Relaxed surfaces of MgCu4In (F-43m)

Miller indices refer to the conventional cell with roughly a = 7.0 Å. A slab's termination, or an adsorbate's site, needn't be the most stable one. Unless it was free, the lattice is the bulk crystal's, which may come from another functional.

A (100) slab with OH added as an adsorbate (24 Cu, 1 H, 6 In, 6 Mg and 1 O atoms), relaxed in RPBE with the first 19 atoms held:
38
Lattice="7.1687 0 0 0 7.1687 0 0 0 25.0931" pbc="T T F"
Mg 0 0 6.313
Cu 4.578 0.729 6.936
Cu 6.442 2.593 6.934
Cu 0.727 4.576 6.934
Cu 2.591 6.44 6.936
In 2.053 2.046 7.265
In 5.116 5.122 7.265
Cu 4.495 2.683 8.557
Cu 2.674 4.486 8.557
Cu 6.272 0.913 8.749
Cu 0.897 6.255 8.749
Mg 3.584 0 9.491
Mg 0 3.584 9.493
Cu 0.926 0.89 10.442
Cu 2.7 2.668 10.357
Cu 4.469 4.501 10.357
Cu 6.243 6.279 10.442
In 5.345 1.792 11.297
In 1.823 5.377 11.297
Cu 2.699 0.92 12.219
Cu 0.924 2.699 12.15
Cu 6.244 4.466 12.151
Cu 4.469 6.243 12.223
Mg 7.158 0.014 13.112
Mg 3.605 3.576 13.107
Cu 6.273 2.668 13.892
Cu 0.872 4.474 13.877
Cu 4.506 0.911 13.994
Cu 2.661 6.26 13.997
In 1.973 1.593 15.099
In 5.163 5.557 15.12
Cu 2.588 4.338 15.645
Cu 0.747 6.171 15.646
Cu 6.382 0.907 15.706
Cu 4.494 2.802 15.702
Mg 0.041 3.621 16.418
O 6.006 2.39 17.336
H 5.735 2.121 18.224

A (100) slab with OH added as an adsorbate (24 Cu, 1 H, 6 In, 6 Mg and 1 O atoms), relaxed in RPBE with the first 19 atoms held:
38
Lattice="7.1687 0 0 0 7.1687 0 0 0 25.0931" pbc="T T F"
Mg 0 0 6.313
Cu 4.578 0.729 6.936
Cu 6.442 2.593 6.934
Cu 0.727 4.576 6.934
Cu 2.591 6.44 6.936
In 2.053 2.046 7.265
In 5.116 5.122 7.265
Cu 4.495 2.683 8.557
Cu 2.674 4.486 8.557
Cu 6.272 0.913 8.749
Cu 0.897 6.255 8.749
Mg 3.584 0 9.491
Mg 0 3.584 9.493
Cu 0.926 0.89 10.442
Cu 2.7 2.668 10.357
Cu 4.469 4.501 10.357
Cu 6.243 6.279 10.442
In 5.345 1.792 11.297
In 1.823 5.377 11.297
Cu 0.92 2.693 12.15
Cu 2.726 0.924 12.203
Cu 6.24 4.45 12.162
Cu 4.468 6.234 12.238
Mg 3.604 3.622 13.038
Mg 7.121 7.158 13.109
Cu 6.306 2.629 13.921
Cu 0.859 4.47 13.892
Cu 4.528 0.884 14.019
Cu 2.626 6.289 14
In 1.94 1.651 14.968
In 5.125 5.581 15.196
Cu 4.438 2.887 15.533
Cu 0.672 6.212 15.627
Cu 2.543 4.393 15.656
Cu 6.269 0.981 15.865
Mg 7.136 3.616 16.459
O 6.687 2.089 17.576
H 0.048 1.627 18.241

A (100) slab (24 Cu, 6 In and 6 Mg atoms), relaxed in RPBE with the first 19 atoms held:
36
Lattice="7.1687 0 0 0 7.1687 0 0 0 25.0931" pbc="T T F"
Mg 0 0 6.313
Cu 4.578 0.729 6.936
Cu 6.442 2.593 6.934
Cu 0.727 4.576 6.934
Cu 2.591 6.44 6.936
In 2.053 2.046 7.265
In 5.116 5.122 7.265
Cu 4.495 2.683 8.557
Cu 2.674 4.486 8.557
Cu 6.272 0.913 8.749
Cu 0.897 6.255 8.749
Mg 3.584 0 9.491
Mg 0 3.584 9.493
Cu 0.926 0.89 10.442
Cu 2.7 2.668 10.357
Cu 4.469 4.501 10.357
Cu 6.243 6.279 10.442
In 5.345 1.792 11.297
In 1.823 5.377 11.297
Cu 0.925 2.7 12.144
Cu 6.242 4.47 12.146
Cu 2.699 0.921 12.233
Cu 4.468 6.249 12.231
Mg 0.001 0.001 13.095
Mg 3.584 3.584 13.094
Cu 6.272 2.668 13.836
Cu 0.897 4.501 13.836
Cu 4.497 0.902 14.025
Cu 2.672 6.266 14.025
In 2.053 1.539 15.301
In 5.121 5.623 15.292
Cu 6.442 0.99 15.651
Cu 4.577 2.853 15.652
Cu 2.592 4.315 15.651
Cu 0.726 6.177 15.652
Mg 0.001 3.583 16.272
